Relaxed structures from a DFT study of N on O's site in Ga2O3 (C2/m)

They can include metastable forms and reference structures, such as a clean host or a free molecule. Learned potentials proposed many of the starting structures, and made any amorphous part.

A periodic cell (Ga68NO101, charge +2, net moment 1 μB), relaxed in HSE06:
170
Lattice="-3.3507 -4.5598 -11.2842 -1.3888 -12.1593 5.641 -10.8679 6.0797 -5.6454" pbc="T T T"
Ga -13.529 -1.519 -15.258
Ga -13.541 1.506 -15.27
O -13.065 -4.551 -13.495
O -13.056 -1.523 -13.493
O -13.067 1.506 -13.506
Ga -10.162 -3.031 -12.926
Ga -10.147 0.01 -12.942
O -9.189 -4.568 -12.621
O -9.168 -1.512 -12.631
Ga -13.428 -6.058 -12.331
Ga -13.38 -3.043 -12.333
Ga -13.379 -0.002 -12.344
O -5.387 -4.531 -11.716
O -11.49 0.004 -11.653
O -11.54 -6.053 -11.647
O -11.506 -3.04 -11.634
O -7.411 -6.115 -10.996
O -13.601 -7.598 -10.926
O -13.576 -4.559 -10.925
O -7.439 -3.061 -10.924
O -13.561 -1.514 -10.939
Ga -5.521 -5.961 -10.431
Ga -11.67 -10.614 -10.231
Ga -11.761 -7.591 -10.248
Ga -11.704 -4.555 -10.234
Ga -5.572 -3.027 -10.234
Ga -11.666 -1.528 -10.242
Ga -11.674 1.515 -10.248
O -9.864 -7.576 -10.087
Ga -8.853 -6.084 -9.854
O -3.71 -6.103 -9.868
O -9.76 -1.541 -9.879
O -9.753 1.514 -9.926
O -9.698 -10.539 -9.801
Ga -8.759 -8.991 -9.829
O -9.768 -4.547 -9.849
Ga -8.746 -3.04 -9.585
Ga -8.814 -0.015 -9.56
O -11.982 -12.123 -9.071
O -12.036 -9.111 -9.079
O -12.028 -6.075 -9.077
O -5.943 -4.608 -9.127
O -12.028 -3.043 -9.076
O -11.999 -0.007 -9.092
O -11.992 3.038 -9.083
O -5.914 -1.548 -9.044
O -6.327 -7.919 -8.747
N -7.699 -8.043 -8.41
O -8.135 -6.675 -8.195
O -8.312 -12.153 -7.799
O -8.306 -3.036 -7.798
O -8.312 0.03 -7.811
Ga -5.459 -13.675 -7.306
Ga -5.462 -10.645 -7.34
Ga -11.559 -9.123 -7.316
Ga -11.54 -6.101 -7.319
Ga -5.468 -4.584 -7.348
Ga -11.549 -3.056 -7.313
Ga -5.439 -1.542 -7.269
Ga -11.54 -0.016 -7.324
Ga -11.552 3.037 -7.303
O -10.482 -7.626 -7.106
Ga -5.396 -7.636 -7.091
O -4.458 -6.098 -7.055
O -10.506 -4.588 -7.057
O -4.473 -12.152 -7.027
O -10.508 -10.614 -7.035
O -4.431 -9.155 -7
O -4.469 -3.081 -7.027
O -10.558 -1.535 -7.005
O -10.581 1.517 -6.984
O -10.585 4.565 -6.997
Ga -8.656 -13.729 -6.695
Ga -2.54 -3.053 -6.71
Ga -8.657 -1.46 -6.66
Ga -8.664 1.55 -6.651
Ga -8.71 -10.818 -6.478
Ga -8.703 -7.572 -6.451
Ga -8.713 -4.368 -6.479
O -6.829 -10.559 -6.056
O -6.826 -4.613 -6.053
O -6.789 -13.673 -5.987
O -12.886 -9.122 -6.02
O -12.879 -6.096 -6.036
O -6.784 -1.514 -5.973
O -6.775 1.543 -5.981
O -6.803 -7.575 -5.898
O -8.849 -9.14 -5.319
O -8.861 -6.026 -5.314
O -2.683 -4.563 -5.308
O -2.691 -1.529 -5.309
O -8.843 0.037 -5.254
O -8.836 3.058 -5.258
O -8.827 -12.209 -5.193
O -8.837 -2.97 -5.198
Ga -13.066 -7.611 -4.627
Ga -6.94 0.042 -4.57
Ga -6.92 3.07 -4.573
Ga -6.934 -12.2 -4.526
Ga -6.919 -9.123 -4.538
Ga -6.907 -6.058 -4.546
Ga -6.918 -2.978 -4.543
O -5.062 -15.22 -4.278
O -5.045 -12.16 -4.283
O -5.023 -9.11 -4.28
O -11.131 -7.595 -4.329
O -5.009 -6.081 -4.284
O -11.152 -4.533 -4.303
O -5.022 -3.03 -4.293
O -11.192 -1.489 -4.262
O -5.025 0.023 -4.266
O -11.237 1.548 -4.209
Ga -4.075 -13.696 -3.985
Ga -4.046 -10.643 -3.986
Ga -4.01 -7.602 -3.98
Ga -10.208 -6.058 -3.957
Ga -4.024 -4.55 -4.026
Ga -4.032 -1.499 -4.022
Ga -10.197 0.026 -3.972
Ga -10.194 -9.12 -3.945
Ga -10.219 -3 -3.925
O -7.284 -4.537 -3.454
O -7.288 -10.645 -3.436
O -7.322 -7.587 -3.415
O -7.285 -1.478 -3.422
O -7.26 1.554 -3.415
O -3.538 -4.566 -2.263
O -3.548 -1.522 -2.251
O -3.599 -13.697 -2.222
O -3.591 -10.648 -2.217
O -9.715 -9.102 -2.186
O -3.574 -7.617 -2.213
O -9.728 -6.071 -2.203
O -9.711 -3.025 -2.181
O -3.576 1.52 -2.234
Ga -6.849 -4.553 -1.666
Ga -6.852 -1.513 -1.654
Ga -6.831 -10.649 -1.645
Ga -6.832 -7.599 -1.641
O -5.844 -12.173 -1.378
O -5.843 -9.123 -1.388
O -5.845 -6.068 -1.372
O -11.97 -4.545 -1.391
O -5.834 -3.036 -1.426
Ga -3.92 -12.171 -1.073
Ga -3.933 -9.136 -1.056
Ga -3.925 -6.097 -1.111
Ga -3.913 -3.05 -1.148
Ga -3.93 0.004 -1.125
Ga -10.054 -7.581 -1.021
Ga -10.071 -4.555 -1.038
O -2.026 -9.138 -0.374
O -2.029 -6.105 -0.396
O -8.186 -4.578 -0.368
O -8.158 -7.571 -0.333
O -2.019 -3.034 -0.289
O -4.051 -4.563 0.229
O -4.084 -10.648 0.338
O -4.094 -7.599 0.345
O -10.238 -6.085 0.367
Ga -2.208 -4.668 0.944
Ga -2.206 -10.642 1.021
Ga -2.226 -7.635 1.032
O -6.393 -9.065 1.383
Ga -5.428 -10.606 1.627
Ga -5.39 -7.549 1.692
O -2.516 -12.167 2.166
O -2.561 -9.135 2.199
O -2.62 -6.098 2.177
Ga -2.057 -12.148 3.928

A periodic cell (Ga68NO101, charge +3), relaxed in HSE06:
170
Lattice="-3.3507 -4.5598 -11.2842 -1.3888 -12.1593 5.641 -10.8679 6.0797 -5.6454" pbc="T T T"
Ga -13.529 -1.512 -15.259
Ga -13.534 1.527 -15.268
O -13.068 -4.552 -13.495
O -13.064 -1.518 -13.494
O -13.067 1.524 -13.501
Ga -10.156 -3.031 -12.939
Ga -10.159 0.007 -12.948
O -9.176 -1.512 -12.651
O -9.184 -4.564 -12.626
Ga -13.43 -6.063 -12.321
Ga -13.374 -3.043 -12.344
Ga -13.358 0.012 -12.345
O -5.368 -4.501 -11.748
O -11.503 -0.011 -11.653
O -11.512 -6.066 -11.63
O -11.5 -3.046 -11.64
O -7.37 -6.077 -11.033
O -13.587 -1.533 -10.954
O -13.583 -7.589 -10.926
O -13.58 -4.549 -10.941
O -7.435 -3.05 -10.935
Ga -5.477 -5.898 -10.471
Ga -5.565 -2.974 -10.253
Ga -11.652 -1.538 -10.261
Ga -11.694 -10.644 -10.229
Ga -11.717 -7.608 -10.24
Ga -11.693 -4.566 -10.239
Ga -11.68 1.512 -10.249
O -9.781 -7.639 -9.931
Ga -8.816 -6.114 -9.922
O -3.702 -6.087 -9.861
O -9.746 -1.545 -9.89
O -9.783 1.497 -9.899
O -9.742 -4.585 -9.848
Ga -8.787 -9.162 -9.611
Ga -8.739 -3.052 -9.596
Ga -8.772 -0.012 -9.626
O -12.03 -12.152 -9.07
O -12.018 -9.121 -9.08
O -12.018 -6.083 -9.086
O -5.913 -4.553 -9.143
O -12.012 -3.052 -9.089
O -5.922 -1.502 -9.071
O -12.033 -0.027 -9.113
O -12.014 3.031 -9.076
O -6.619 -7.027 -8.487
N -7.765 -6.707 -8.251
O -8.298 -12.168 -7.86
O -8.312 -9.137 -7.827
O -8.312 -3.061 -7.802
O -8.327 0.021 -7.845
Ga -5.449 -4.533 -7.357
Ga -11.519 -0.034 -7.37
Ga -5.446 -13.664 -7.308
Ga -5.486 -10.631 -7.34
Ga -11.552 -9.119 -7.311
Ga -11.562 -6.088 -7.32
Ga -11.548 -3.059 -7.321
Ga -5.443 -1.51 -7.301
Ga -11.544 3.038 -7.311
O -4.462 -9.105 -7.103
O -10.522 -7.588 -7.071
O -10.511 -4.589 -7.062
O -4.471 -12.132 -7.044
O -10.56 -10.633 -7.012
O -4.432 -6.049 -7.049
O -4.464 -3.04 -7.025
O -10.552 -1.546 -7.016
O -10.6 1.505 -6.984
O -10.593 4.568 -6.988
Ga -5.318 -7.578 -6.82
Ga -8.664 -13.681 -6.701
Ga -8.659 -10.687 -6.678
Ga -2.536 -3.037 -6.703
Ga -8.648 -1.469 -6.693
Ga -8.672 1.532 -6.669
Ga -8.71 -7.727 -6.521
Ga -8.729 -4.385 -6.46
O -6.832 -4.659 -6.093
O -6.783 -13.671 -6.008
O -6.785 -10.622 -6.001
O -12.891 -9.12 -6.016
O -12.893 -6.084 -6.036
O -6.784 -1.526 -5.991
O -6.787 1.526 -5.987
O -6.821 -7.623 -5.843
O -8.825 -12.157 -5.284
O -8.856 -6.073 -5.35
O -2.691 -4.562 -5.288
O -2.692 -1.531 -5.305
O -8.844 0.02 -5.272
O -8.851 3.045 -5.264
O -8.848 -9.148 -5.218
O -8.827 -2.988 -5.194
Ga -6.943 -12.148 -4.594
Ga -13.072 -7.616 -4.624
Ga -6.943 0.033 -4.586
Ga -6.953 3.05 -4.574
Ga -6.963 -9.135 -4.483
Ga -6.952 -6.077 -4.528
Ga -6.92 -2.981 -4.545
O -5.052 -15.202 -4.283
O -5.042 -12.16 -4.283
O -5.029 -9.103 -4.314
O -11.154 -7.606 -4.303
O -5.018 -6.106 -4.302
O -11.139 -4.546 -4.314
O -5.028 -3.054 -4.284
O -11.181 -1.497 -4.282
O -5.031 -0.004 -4.265
O -11.219 1.544 -4.234
Ga -4.06 -13.681 -3.988
Ga -4.057 -10.641 -3.999
Ga -4.001 -7.615 -3.955
Ga -10.195 -6.081 -3.984
Ga -4.032 -4.573 -3.997
Ga -4.033 -1.524 -4.021
Ga -10.184 0.015 -3.977
Ga -10.217 -9.139 -3.939
Ga -10.217 -3.01 -3.926
O -7.288 -10.653 -3.404
O -7.326 -7.58 -3.375
O -7.269 -4.539 -3.448
O -7.287 -1.485 -3.428
O -7.283 1.531 -3.42
O -3.553 -1.535 -2.251
O -3.588 -13.688 -2.222
O -3.59 -10.645 -2.231
O -9.744 -9.114 -2.18
O -3.573 -7.626 -2.202
O -9.733 -6.072 -2.216
O -3.591 -4.572 -2.203
O -9.703 -3.016 -2.185
O -3.585 1.54 -2.244
Ga -6.836 -4.545 -1.651
Ga -6.85 -1.502 -1.665
Ga -6.825 -10.643 -1.628
Ga -6.834 -7.595 -1.611
O -5.837 -12.163 -1.361
O -5.836 -9.116 -1.383
O -5.838 -6.063 -1.372
O -11.951 -4.531 -1.399
O -5.845 -3.021 -1.366
Ga -3.918 0.026 -1.152
Ga -3.92 -12.167 -1.077
Ga -3.926 -9.15 -1.056
Ga -3.946 -6.121 -1.086
Ga -3.929 -3.041 -1.099
Ga -10.058 -7.587 -1.036
Ga -10.057 -4.55 -1.045
O -2.033 -6.133 -0.451
O -2.021 -9.142 -0.379
O -8.18 -4.562 -0.366
O -8.185 -7.592 -0.341
O -2.006 -3.039 -0.272
O -4.084 -10.644 0.336
O -4.083 -7.596 0.347
O -10.239 -6.08 0.361
O -4.038 -4.494 0.417
Ga -2.134 -4.738 0.819
Ga -2.197 -10.65 1.013
Ga -2.217 -7.652 1.042
O -6.424 -9.118 1.353
O -6.416 -6.098 1.36
Ga -5.433 -10.636 1.622
Ga -5.425 -7.615 1.656
O -2.522 -12.165 2.16
O -2.541 -9.141 2.195
O -2.553 -6.061 2.151
Ga -2.031 -12.132 3.908

A periodic cell (Ga68NO101, charge +1), relaxed in HSE06:
170
Lattice="-3.3507 -4.5598 -11.2842 -1.3888 -12.1593 5.641 -10.8679 6.0797 -5.6454" pbc="T T T"
Ga -13.554 -1.505 -15.262
Ga -13.563 1.515 -15.263
O -13.1 -4.533 -13.501
O -13.064 -1.512 -13.501
O -13.065 1.528 -13.498
Ga -10.177 -3.041 -12.955
Ga -10.172 -0.005 -12.951
O -9.187 -4.564 -12.673
O -9.187 -1.524 -12.668
Ga -13.424 -6.068 -12.352
Ga -13.425 -3.02 -12.345
Ga -13.369 0.012 -12.333
O -11.53 -6.073 -11.669
O -5.395 -4.535 -11.675
O -11.518 -3.043 -11.659
O -11.511 -0.009 -11.653
O -7.44 -6.068 -10.968
O -13.586 -4.542 -10.951
O -7.439 -3.029 -10.954
O -13.576 -7.592 -10.945
O -13.573 -1.539 -10.936
Ga -11.705 -7.617 -10.256
Ga -5.627 -5.904 -10.257
Ga -11.686 -4.571 -10.263
Ga -5.543 -2.945 -10.264
Ga -11.666 -1.549 -10.257
Ga -11.706 -10.652 -10.232
Ga -11.675 1.515 -10.233
O -9.795 -7.648 -9.966
O -9.765 -4.586 -9.927
O -9.757 -1.543 -9.915
O -9.773 1.502 -9.903
O -3.761 -6.092 -9.82
Ga -8.813 -6.126 -9.693
Ga -8.788 -9.145 -9.602
Ga -8.763 -3.066 -9.639
Ga -8.775 -0.018 -9.628
O -12.035 -12.167 -9.076
O -12.036 -9.129 -9.084
O -12.024 -6.092 -9.101
O -5.87 -4.409 -9.097
O -12.002 -3.067 -9.086
O -5.895 -1.465 -9.082
O -12.02 -0.029 -9.107
O -12.012 3.031 -9.051
O -6.603 -6.808 -8.443
N -7.96 -6.315 -8.006
O -8.311 -12.176 -7.861
O -8.281 -3.061 -7.869
O -8.285 -9.192 -7.842
O -8.349 -0.006 -7.845
Ga -11.514 -0.053 -7.362
Ga -5.43 -13.657 -7.316
Ga -5.473 -10.597 -7.34
Ga -11.559 -9.128 -7.313
Ga -11.554 -6.103 -7.328
Ga -5.401 -4.527 -7.327
Ga -11.501 -3.106 -7.321
Ga -5.424 -1.499 -7.312
Ga -11.584 3.033 -7.267
O -4.516 -9.031 -7.124
O -10.54 -7.612 -7.063
Ga -5.475 -7.49 -7.079
O -10.464 -4.632 -7.095
O -4.469 -12.117 -7.046
O -10.575 -10.647 -7.02
O -4.4 -6.031 -6.971
O -4.427 -3.008 -7.009
O -10.546 -1.567 -7.029
O -10.615 1.499 -6.978
O -10.614 4.556 -6.965
Ga -8.669 -13.685 -6.709
Ga -8.666 -10.674 -6.678
Ga -8.641 -7.666 -6.687
Ga -8.537 -4.599 -6.724
Ga -2.521 -3.032 -6.688
Ga -8.641 -1.544 -6.699
Ga -8.682 1.51 -6.682
O -6.773 -13.663 -6.02
O -6.772 -10.641 -6.001
O -12.89 -9.122 -6.001
O -12.881 -6.083 -6.024
O -6.72 -4.563 -5.997
O -12.867 -3.074 -6.033
O -6.768 -1.51 -6.013
O -6.79 1.524 -6.004
O -6.792 -7.626 -5.833
O -8.828 -12.159 -5.289
O -8.84 -9.136 -5.269
O -8.813 -6.077 -5.318
O -2.682 -4.552 -5.263
O -8.797 -3.049 -5.3
O -2.68 -1.52 -5.278
O -8.842 0.009 -5.279
O -8.867 3.039 -5.267
Ga -6.929 -12.128 -4.607
Ga -13.06 -7.613 -4.594
Ga -6.924 -3.04 -4.599
Ga -6.942 0 -4.601
Ga -6.959 3.036 -4.587
Ga -6.962 -9.119 -4.53
Ga -6.957 -6.093 -4.522
O -5.023 -15.182 -4.288
O -5.021 -12.161 -4.276
O -5.03 -9.125 -4.283
O -11.15 -7.603 -4.289
O -11.135 -4.555 -4.314
O -5.019 -3.046 -4.257
O -11.152 -1.52 -4.298
O -5.024 -0.008 -4.271
O -5.027 -6.089 -4.236
O -11.221 1.538 -4.242
Ga -4.027 -13.675 -3.98
Ga -4.04 -10.642 -3.989
Ga -10.183 -9.131 -3.975
Ga -4.033 -7.614 -3.982
Ga -10.161 -6.08 -4.012
Ga -4.03 -4.565 -3.973
Ga -10.145 -3.037 -4.009
Ga -4.028 -1.525 -3.988
Ga -10.183 0.01 -3.99
O -7.29 -10.637 -3.418
O -7.327 -7.6 -3.364
O -7.291 -4.556 -3.426
O -7.287 -1.522 -3.449
O -7.287 1.513 -3.441
O -3.563 -13.677 -2.209
O -3.571 -10.648 -2.22
O -9.758 -9.127 -2.192
O -3.581 -7.624 -2.215
O -9.752 -6.086 -2.219
O -3.579 -4.562 -2.181
O -9.729 -3.029 -2.223
O -3.556 -1.536 -2.211
O -3.576 1.524 -2.235
Ga -6.836 -1.518 -1.678
Ga -6.823 -10.637 -1.644
Ga -6.831 -7.607 -1.61
Ga -6.838 -4.557 -1.648
O -5.822 -12.147 -1.366
O -5.827 -9.122 -1.366
O -5.842 -6.076 -1.355
O -11.973 -4.546 -1.389
O -5.844 -3.038 -1.376
Ga -3.908 -12.162 -1.056
Ga -3.907 -9.145 -1.06
Ga -3.947 -6.121 -1.088
Ga -10.07 -4.558 -1.069
Ga -3.929 0.018 -1.098
Ga -10.075 -7.6 -1.047
Ga -3.944 -3.035 -1.041
O -2.027 -6.147 -0.443
O -8.197 -4.58 -0.375
O -8.193 -7.606 -0.346
O -2.043 -3.051 -0.228
O -4.072 -10.644 0.349
O -4.075 -7.609 0.349
O -10.257 -6.102 0.366
O -4.057 -4.537 0.406
Ga -2.152 -4.737 0.828
Ga -2.18 -10.658 1.029
Ga -2.191 -7.66 1.032
O -6.424 -9.124 1.355
O -6.425 -6.096 1.361
Ga -5.429 -10.64 1.632
Ga -5.428 -7.611 1.651
O -2.531 -6.078 2.147
O -2.522 -12.166 2.191
O -2.534 -9.14 2.192
Ga -2.079 -12.15 3.963

A periodic cell (Ga68NO101, charge +2, net moment 1 μB), relaxed in HSE06:
170
Lattice="-3.3507 -4.5598 -11.2842 -1.3888 -12.1593 5.641 -10.8679 6.0797 -5.6454" pbc="T T T"
Ga -13.538 1.51 -15.276
O -13.046 -4.569 -13.485
O -13.055 -1.523 -13.504
O -13.076 1.51 -13.506
Ga -10.17 -3.042 -12.959
Ga -10.192 -0.011 -12.959
O -9.183 -4.559 -12.657
O -9.154 -1.509 -12.697
Ga -13.384 -6.083 -12.319
Ga -13.375 -3.043 -12.339
Ga -13.403 -0.009 -12.344
Ga -7.296 -1.622 -12.227
O -11.498 -3.034 -11.652
O -11.515 0.005 -11.66
O -11.506 -6.091 -11.615
O -5.394 -4.559 -11.649
O -13.554 -7.609 -10.899
O -7.441 -6.087 -10.922
O -13.539 -4.575 -10.907
O -7.442 -3.061 -10.895
O -13.551 -1.523 -10.936
Ga -11.691 1.518 -10.253
Ga -11.697 -10.62 -10.223
Ga -11.679 -7.598 -10.214
Ga -5.558 -6.097 -10.234
Ga -11.67 -4.572 -10.209
Ga -5.549 -3.066 -10.212
Ga -11.676 -1.525 -10.244
O -9.754 1.521 -9.973
O -3.648 -6.09 -9.932
O -9.765 -4.565 -9.908
O -9.76 -1.525 -9.941
O -9.774 -7.606 -9.847
Ga -8.766 -9.117 -9.611
Ga -8.78 -6.081 -9.623
Ga -8.796 -3.046 -9.601
Ga -8.784 -0.01 -9.637
O -12.027 -12.152 -9.093
O -5.906 -7.616 -9.074
O -5.903 -4.582 -9.074
O -12.008 -3.041 -9.076
O -5.898 -1.522 -9.098
O -12.003 0.009 -9.091
O -11.891 3.087 -9.11
O -11.965 -9.099 -9.013
O -11.963 -6.106 -9.008
O -8.38 -12.162 -7.936
O -8.33 0.016 -7.866
O -8.394 -9.096 -7.813
O -8.378 -6.083 -7.832
O -8.319 -3.027 -7.839
Ga -5.397 -10.647 -7.313
Ga -5.415 -7.612 -7.307
Ga -5.439 -4.571 -7.3
Ga -11.559 -3.032 -7.299
Ga -5.462 -1.519 -7.312
Ga -11.563 0.004 -7.31
Ga -11.561 3.051 -7.299
Ga -11.558 -9.135 -7.231
Ga -11.57 -6.068 -7.223
O -4.424 -12.168 -7.012
O -10.542 -10.675 -7.03
O -4.425 -9.129 -7.013
O -4.444 -6.087 -7.015
O -10.574 -4.546 -6.984
O -4.471 -3.039 -7.029
O -10.574 -1.511 -7.016
O -10.582 1.527 -7.027
O -10.569 4.569 -7.042
Ga -8.653 -4.536 -6.684
Ga -2.576 -3.058 -6.719
Ga -8.667 -1.504 -6.685
Ga -8.682 1.526 -6.702
Ga -8.667 -10.569 -6.597
Ga -8.613 -7.568 -6.647
N -10.643 -7.602 -6.417
O -6.778 -10.682 -6.052
O -6.797 -13.659 -6.039
O -12.965 -9.137 -6.011
O -6.757 -7.61 -6.002
O -12.977 -6.066 -5.998
O -6.769 -4.551 -6
O -6.789 -1.505 -6.003
O -6.805 1.549 -6.031
O -8.833 -12.167 -5.321
O -8.753 -6.023 -5.257
O -2.707 -4.557 -5.277
O -8.829 -3.03 -5.269
O -2.773 -1.52 -5.283
O -8.837 0.011 -5.286
O -8.848 3.048 -5.303
O -8.751 -9.159 -5.233
O -10.967 -7.593 -4.939
Ga -13.214 -7.593 -4.667
Ga -6.922 -12.165 -4.607
Ga -6.888 -9.11 -4.569
Ga -6.9 -6.055 -4.576
Ga -6.957 -3.035 -4.582
Ga -6.962 0.005 -4.596
Ga -6.974 3.04 -4.612
O -5.037 -15.203 -4.282
O -5.023 -12.164 -4.284
O -5.003 -9.123 -4.281
O -5.012 -6.084 -4.264
O -11.165 -4.543 -4.284
O -5.054 -3.047 -4.266
O -11.163 -1.512 -4.26
O -5.058 0.019 -4.267
O -11.171 1.509 -4.266
Ga -4.046 -13.687 -3.978
Ga -4.028 -10.65 -3.989
Ga -10.121 -9.168 -4.02
Ga -4.015 -7.6 -3.994
Ga -10.102 -5.996 -4.028
Ga -4.046 -4.553 -3.986
Ga -10.168 -3.02 -3.972
Ga -4.107 -1.515 -3.975
Ga -10.164 0.003 -3.974
Ga -10.182 3.031 -3.987
O -7.263 -10.642 -3.452
O -7.271 -7.59 -3.442
O -7.278 -4.555 -3.412
O -7.287 -1.513 -3.426
O -7.295 1.532 -3.445
O -9.78 -9.073 -2.257
O -9.775 -6.108 -2.254
O -3.611 -13.681 -2.2
O -3.593 -10.643 -2.211
O -3.563 -7.6 -2.222
O -3.568 -4.548 -2.215
O -9.705 -3.049 -2.198
O -3.577 -1.53 -2.219
O -3.585 1.508 -2.194
Ga -6.833 -10.629 -1.666
Ga -6.827 -7.59 -1.672
Ga -6.83 -1.518 -1.65
Ga -6.817 -4.557 -1.639
O -5.865 -12.156 -1.378
O -5.838 -9.11 -1.37
O -5.827 -6.081 -1.356
O -11.964 -4.558 -1.375
O -5.838 -3.035 -1.341
Ga -3.972 -12.151 -1.067
Ga -3.917 -9.122 -1.077
Ga -3.906 -6.073 -1.081
Ga -3.924 -0.033 -1.051
Ga -10.064 -7.59 -1.035
Ga -10.058 -4.556 -1.044
Ga -3.926 -3.044 -1.046
O -2.04 -9.122 -0.359
O -8.176 -7.592 -0.378
O -2.036 -6.08 -0.362
O -2.04 -3.041 -0.368
O -8.174 -4.575 -0.349
O -4.073 -7.602 0.317
O -4.108 -10.631 0.375
O -10.22 -6.067 0.357
O -4.09 -4.567 0.366
Ga -2.225 -10.628 1.043
Ga -2.19 -7.6 1.035
Ga -2.209 -4.571 1.046
O -6.445 -9.125 1.37
O -6.428 -6.067 1.377
Ga -5.484 -7.602 1.457
Ga -5.442 -10.638 1.674
O -2.44 -12.193 2.185
O -2.575 -9.106 2.214
O -2.586 -6.103 2.215
Ga -2.085 -12.156 3.989
Ga -2.069 -9.119 3.981

A periodic cell (Ga68NO101, net moment 1 μB), relaxed in HSE06:
170
Lattice="-3.3507 -4.5598 -11.2842 -1.3888 -12.1593 5.641 -10.8679 6.0797 -5.6454" pbc="T T T"
Ga -13.52 1.518 -15.27
O -13.062 -4.563 -13.494
O -13.067 -1.522 -13.494
O -13.069 1.516 -13.494
Ga -10.178 -3.046 -12.95
Ga -10.179 -0.016 -12.952
O -9.189 -4.563 -12.657
O -9.188 -1.531 -12.659
Ga -13.406 -6.081 -12.334
Ga -13.406 -3.042 -12.336
Ga -13.408 -0.002 -12.335
O -11.518 -3.043 -11.652
O -11.52 -0.006 -11.653
O -11.517 -6.084 -11.646
O -5.389 -4.562 -11.649
O -13.571 -7.601 -10.925
O -7.442 -6.081 -10.92
O -13.57 -4.559 -10.929
O -7.44 -3.043 -10.921
O -13.571 -1.521 -10.927
Ga -11.682 -10.643 -10.243
Ga -11.692 -7.599 -10.235
Ga -5.551 -6.08 -10.238
Ga -11.682 -4.555 -10.243
Ga -5.55 -3.04 -10.239
Ga -11.683 -1.517 -10.244
Ga -11.684 1.521 -10.244
O -3.638 -6.082 -9.921
O -9.77 -4.56 -9.912
O -9.771 -1.52 -9.915
O -9.77 1.519 -9.92
O -9.783 -7.6 -9.843
Ga -8.775 -9.124 -9.616
Ga -8.775 -6.074 -9.616
Ga -8.782 -3.039 -9.622
Ga -8.782 0 -9.626
O -12.028 -12.164 -9.086
O -12.039 -9.131 -9.087
O -5.888 -7.6 -9.083
O -12.038 -6.068 -9.086
O -5.887 -4.559 -9.082
O -12.026 -3.033 -9.086
O -5.89 -1.521 -9.08
O -12.024 0.004 -9.085
O -12.01 3.046 -9.086
O -8.285 -9.137 -7.851
O -8.286 -6.062 -7.851
O -8.325 0.004 -7.851
O -8.321 -12.165 -7.848
O -8.321 -3.033 -7.848
Ga -5.437 -13.679 -7.305
Ga -5.438 -10.642 -7.306
Ga -11.581 -9.147 -7.308
Ga -5.432 -7.601 -7.308
Ga -11.581 -6.051 -7.307
Ga -5.44 -4.56 -7.305
Ga -11.568 -3.023 -7.31
Ga -5.438 -1.52 -7.305
Ga -11.568 0.008 -7.31
Ga -11.566 3.043 -7.308
O -4.448 -12.161 -7.017
O -10.577 -10.663 -7.023
O -4.449 -9.122 -7.017
N -10.556 -7.599 -6.996
O -4.45 -6.08 -7.017
O -10.578 -4.536 -7.023
O -4.452 -3.04 -7.013
O -10.577 -1.508 -7.019
O -10.578 1.524 -7.019
O -10.574 4.562 -7.035
Ga -8.664 -13.682 -6.689
Ga -8.664 -10.644 -6.688
Ga -8.624 -7.599 -6.694
Ga -8.664 -4.554 -6.688
Ga -2.544 -3.043 -6.689
Ga -8.666 -1.515 -6.691
Ga -8.667 1.523 -6.695
O -6.776 -13.684 -6.006
O -6.77 -10.651 -6.002
O -12.924 -9.137 -6.007
O -6.769 -7.6 -6.004
O -12.923 -6.062 -6.006
O -6.771 -4.549 -6.001
O -6.777 -1.515 -6.005
O -6.78 1.524 -6.009
O -8.827 -12.166 -5.281
O -8.808 -9.144 -5.271
O -8.808 -6.055 -5.271
O -2.707 -4.564 -5.278
O -8.828 -3.033 -5.28
O -2.704 -1.519 -5.277
O -8.829 0.002 -5.283
O -8.831 3.04 -5.288
Ga -6.938 -12.161 -4.598
Ga -6.936 -9.127 -4.59
Ga -13.077 -7.599 -4.608
Ga -6.938 -6.072 -4.588
Ga -6.94 -3.037 -4.598
Ga -6.943 0 -4.598
Ga -6.943 3.038 -4.6
O -11.134 -7.599 -4.374
O -5.027 -15.201 -4.272
O -5.026 -12.161 -4.269
O -5.027 -9.12 -4.271
O -5.029 -6.08 -4.269
O -11.159 -4.559 -4.278
O -5.03 -3.036 -4.264
O -11.158 -1.52 -4.276
O -5.032 0.003 -4.268
O -11.157 1.519 -4.276
Ga -4.041 -13.681 -3.978
Ga -4.04 -10.641 -3.981
Ga -10.164 -9.124 -3.995
Ga -4.041 -7.6 -3.981
Ga -10.164 -6.074 -3.995
Ga -4.044 -4.558 -3.979
Ga -10.171 -3.04 -3.985
Ga -4.044 -1.516 -3.978
Ga -10.17 -0.001 -3.984
Ga -10.169 3.038 -3.986
O -7.275 -10.645 -3.433
O -7.278 -7.599 -3.439
O -7.274 -4.552 -3.43
O -7.28 -1.52 -3.437
O -7.285 1.519 -3.441
O -3.589 -13.68 -2.202
O -3.59 -10.637 -2.205
O -9.724 -9.113 -2.218
O -3.587 -7.597 -2.205
O -9.722 -6.083 -2.218
O -3.589 -4.557 -2.204
O -9.714 -3.042 -2.209
O -3.587 -1.52 -2.204
O -3.583 1.517 -2.205
Ga -6.823 -10.639 -1.66
Ga -6.824 -7.598 -1.664
Ga -6.823 -4.557 -1.657
Ga -6.827 -1.522 -1.662
O -5.839 -12.16 -1.369
O -5.838 -9.118 -1.371
O -5.837 -6.079 -1.37
O -11.966 -4.559 -1.377
O -5.841 -3.038 -1.345
Ga -10.055 -7.599 -1.052
Ga -10.055 -4.561 -1.053
Ga -3.932 -12.157 -1.047
Ga -3.927 -9.117 -1.046
Ga -3.927 -6.078 -1.046
Ga -3.925 -3.038 -1.045
Ga -3.927 0 -1.045
O -2.041 -9.112 -0.365
O -8.168 -7.598 -0.369
O -2.04 -6.075 -0.365
O -8.168 -4.559 -0.363
O -2.038 -3.039 -0.365
O -4.095 -10.633 0.365
O -4.091 -7.596 0.363
O -10.22 -6.083 0.352
O -4.092 -4.556 0.364
Ga -2.205 -10.638 1.044
Ga -2.202 -7.6 1.045
Ga -2.201 -4.561 1.045
O -6.422 -9.117 1.372
O -6.42 -6.078 1.373
Ga -5.434 -10.636 1.663
Ga -5.431 -7.599 1.663
O -2.53 -12.164 2.201
O -2.542 -9.12 2.204
O -2.538 -6.081 2.202
Ga -2.087 -12.158 3.979
